Relaxed structures from a DFT study of Zn on Si's site next to interstitial Cu in Si (Fd-3m)

They can include metastable forms, forms that only their symmetry keeps from distorting, and reference structures, such as a clean host or a free molecule. Many lattices were held, and may come from another functional. Learned potentials proposed many of the starting structures, and made any amorphous part.

A supercell with the defect (1 Cu, 215 Si and 1 Zn atoms, charge -1), relaxed in r2SCAN:
217
Lattice="16.3327 0 0 0 0 16.3327 0 -16.3327 0" pbc="T T T"
Si 0.681 -15.654 0.68
Si 6.134 -15.65 0.69
Si 11.569 -15.652 0.679
Si 3.402 -12.928 0.684
Si 8.847 -12.929 0.678
Si 14.291 -12.931 0.679
Si 0.681 -10.206 0.685
Si 6.125 -10.209 0.681
Si 11.568 -10.209 0.678
Si 3.403 -7.487 0.682
Si 8.848 -7.485 0.68
Si 14.289 -7.495 0.689
Si 0.682 -4.764 0.684
Si 6.126 -4.764 0.681
Si 11.568 -4.763 0.683
Si 3.403 -2.043 0.684
Si 8.845 -2.041 0.684
Si 14.294 -2.041 0.679
Si 4.762 -14.291 2.044
Si 10.207 -14.29 2.038
Si 15.652 -14.292 2.042
Si 2.041 -11.57 2.045
Si 7.486 -11.57 2.041
Si 12.93 -11.568 2.038
Si 4.764 -8.848 2.043
Si 10.209 -8.846 2.041
Si 15.653 -8.847 2.041
Si 2.044 -6.125 2.044
Si 7.488 -6.124 2.042
Si 12.931 -6.123 2.042
Si 4.765 -3.404 2.044
Si 10.209 -3.402 2.043
Si 15.653 -3.401 2.043
Si 2.041 -0.681 2.044
Si 7.487 -0.682 2.041
Si 12.932 -0.679 2.041
Si 3.401 -15.652 3.407
Si 8.837 -15.65 3.394
Si 14.291 -15.653 3.406
Si 0.68 -12.932 3.406
Si 6.122 -12.93 3.404
Si 11.567 -12.929 3.398
Si 3.402 -10.21 3.405
Si 8.846 -10.208 3.402
Si 14.289 -10.2 3.394
Si 0.681 -7.491 3.4
Si 6.125 -7.486 3.403
Si 11.568 -7.483 3.403
Si 3.402 -4.763 3.406
Si 8.848 -4.763 3.404
Si 14.29 -4.763 3.405
Si 0.679 -2.041 3.408
Si 6.129 -2.041 3.4
Si 11.571 -2.042 3.404
Si 15.65 -11.552 4.747
Si 10.191 -0.678 4.745
Si 2.034 -14.299 4.773
Si 7.482 -14.291 4.763
Si 12.926 -14.286 4.759
Si 4.76 -11.572 4.767
Si 10.208 -11.568 4.763
Si 2.041 -8.85 4.765
Si 7.486 -8.847 4.764
Si 12.929 -8.844 4.762
Si 4.764 -6.125 4.764
Si 10.211 -6.121 4.765
Si 15.654 -6.131 4.756
Si 2.042 -3.403 4.767
Si 7.488 -3.402 4.764
Si 12.938 -3.396 4.771
Si 4.77 -0.683 4.757
Si 15.652 -0.68 4.772
Si 0.675 -15.656 6.143
Si 6.122 -15.653 6.126
Si 11.542 -15.653 6.098
Si 3.398 -12.934 6.129
Si 8.842 -12.928 6.123
Si 14.292 -12.905 6.1
Si 0.68 -10.211 6.127
Si 6.121 -10.209 6.124
Si 11.567 -10.204 6.123
Si 3.402 -7.49 6.123
Si 8.847 -7.483 6.124
Si 14.291 -7.485 6.125
Si 0.672 -4.769 6.118
Si 6.127 -4.764 6.123
Si 11.572 -4.76 6.128
Si 3.406 -2.033 6.119
Si 8.848 -2.042 6.126
Si 14.294 -2.038 6.142
Si 4.758 -14.296 7.491
Si 10.204 -14.286 7.481
Si 15.626 -14.266 7.46
Si 2.034 -11.578 7.494
Si 7.482 -11.568 7.485
Si 12.926 -11.565 7.481
Si 4.762 -8.849 7.486
Si 10.207 -8.843 7.485
Si 15.651 -8.847 7.487
Si 2.039 -6.129 7.479
Si 7.488 -6.123 7.486
Si 12.935 -6.12 7.489
Si 4.767 -3.399 7.479
Si 10.216 -3.396 7.492
Si 15.675 -3.403 7.493
Si 2.041 -0.703 7.496
Si 7.486 -0.679 7.486
Si 12.903 -0.655 7.457
Si 3.389 -15.654 8.849
Si 8.85 -15.652 8.847
Si 14.215 -15.58 8.774
Si 6.122 -12.931 8.847
Si 11.542 -12.904 8.847
Si 3.401 -10.212 8.847
Si 8.837 -10.199 8.845
Si 14.291 -10.212 8.847
Si 0.68 -7.485 8.849
Si 6.133 -7.495 8.845
Si 11.569 -7.484 8.847
Si 3.441 -4.802 8.834
Si 8.85 -4.763 8.846
Si 14.292 -4.752 8.847
Si 6.124 -2.042 8.849
Si 11.586 -2.037 8.849
Si 0.675 -12.949 8.851
Si 0.678 -2.042 8.853
Zn 15.532 -0.551 10.077
Si 2.04 -14.301 10.231
Si 7.487 -14.292 10.207
Si 12.903 -14.263 10.182
Si 4.77 -11.562 10.211
Si 10.191 -11.551 10.206
Si 15.651 -11.577 10.207
Si 2.041 -8.849 10.208
Si 7.486 -8.846 10.209
Si 12.932 -8.846 10.206
Si 4.784 -6.144 10.212
Si 10.203 -6.13 10.21
Si 15.65 -6.117 10.204
Si 2.074 -3.432 10.157
Si 7.489 -3.401 10.208
Si 12.94 -3.401 10.227
Si 4.759 -0.677 10.204
Si 10.217 -0.679 10.206
Cu 0.514 -1.89 11.415
Si 0.678 -15.659 11.569
Si 6.124 -15.654 11.569
Si 11.586 -15.654 11.564
Si 3.406 -12.924 11.56
Si 8.849 -12.931 11.569
Si 14.294 -12.947 11.565
Si 0.679 -10.213 11.568
Si 6.129 -10.205 11.569
Si 11.571 -10.209 11.569
Si 3.403 -7.489 11.57
Si 8.845 -7.489 11.568
Si 14.294 -7.485 11.568
Si 0.681 -4.758 11.57
Si 6.129 -4.764 11.57
Si 11.564 -4.766 11.558
Si 3.399 -2.042 11.57
Si 8.853 -2.04 11.567
Si 14.297 -2.037 11.563
Si 4.768 -14.284 12.927
Si 10.216 -14.298 12.923
Si 15.675 -14.298 12.93
Si 2.042 -11.572 12.93
Si 7.489 -11.569 12.929
Si 12.938 -11.576 12.923
Si 4.765 -8.849 12.932
Si 10.209 -8.848 12.929
Si 15.653 -8.849 12.928
Si 2.044 -6.122 12.932
Si 7.49 -6.125 12.931
Si 12.924 -6.127 12.925
Si 4.763 -3.404 12.931
Si 10.213 -3.401 12.929
Si 7.49 -0.68 12.928
Si 12.941 -0.7 12.928
Si 15.601 -3.432 12.96
Si 2.074 -0.63 12.959
Si 8.85 -15.651 14.29
Si 14.293 -15.652 14.279
Si 3.441 -15.639 14.329
Si 0.672 -12.923 14.296
Si 6.128 -12.928 14.291
Si 11.572 -12.933 14.287
Si 3.402 -10.211 14.291
Si 8.849 -10.209 14.29
Si 14.29 -10.21 14.29
Si 0.682 -7.49 14.292
Si 6.126 -7.487 14.291
Si 11.568 -7.488 14.291
Si 3.406 -4.767 14.294
Si 8.851 -4.762 14.29
Si 14.278 -4.802 14.329
Si 0.682 -2.043 14.286
Si 6.129 -2.043 14.291
Si 11.564 -2.031 14.293
Si 12.935 -14.295 15.647
Si 10.211 -11.571 15.648
Si 12.931 -8.848 15.65
Si 15.65 -0.677 15.645
Si 2.04 -14.284 15.656
Si 7.488 -14.291 15.65
Si 4.764 -11.57 15.652
Si 15.654 -11.562 15.659
Si 2.044 -8.849 15.652
Si 7.488 -8.848 15.652
Si 4.767 -6.127 15.654
Si 10.21 -6.124 15.651
Si 15.656 -6.144 15.671
Si 2.044 -3.404 15.65
Si 7.49 -3.404 15.652
Si 12.924 -3.399 15.654
Si 4.784 -0.684 15.671
Si 10.203 -0.683 15.657
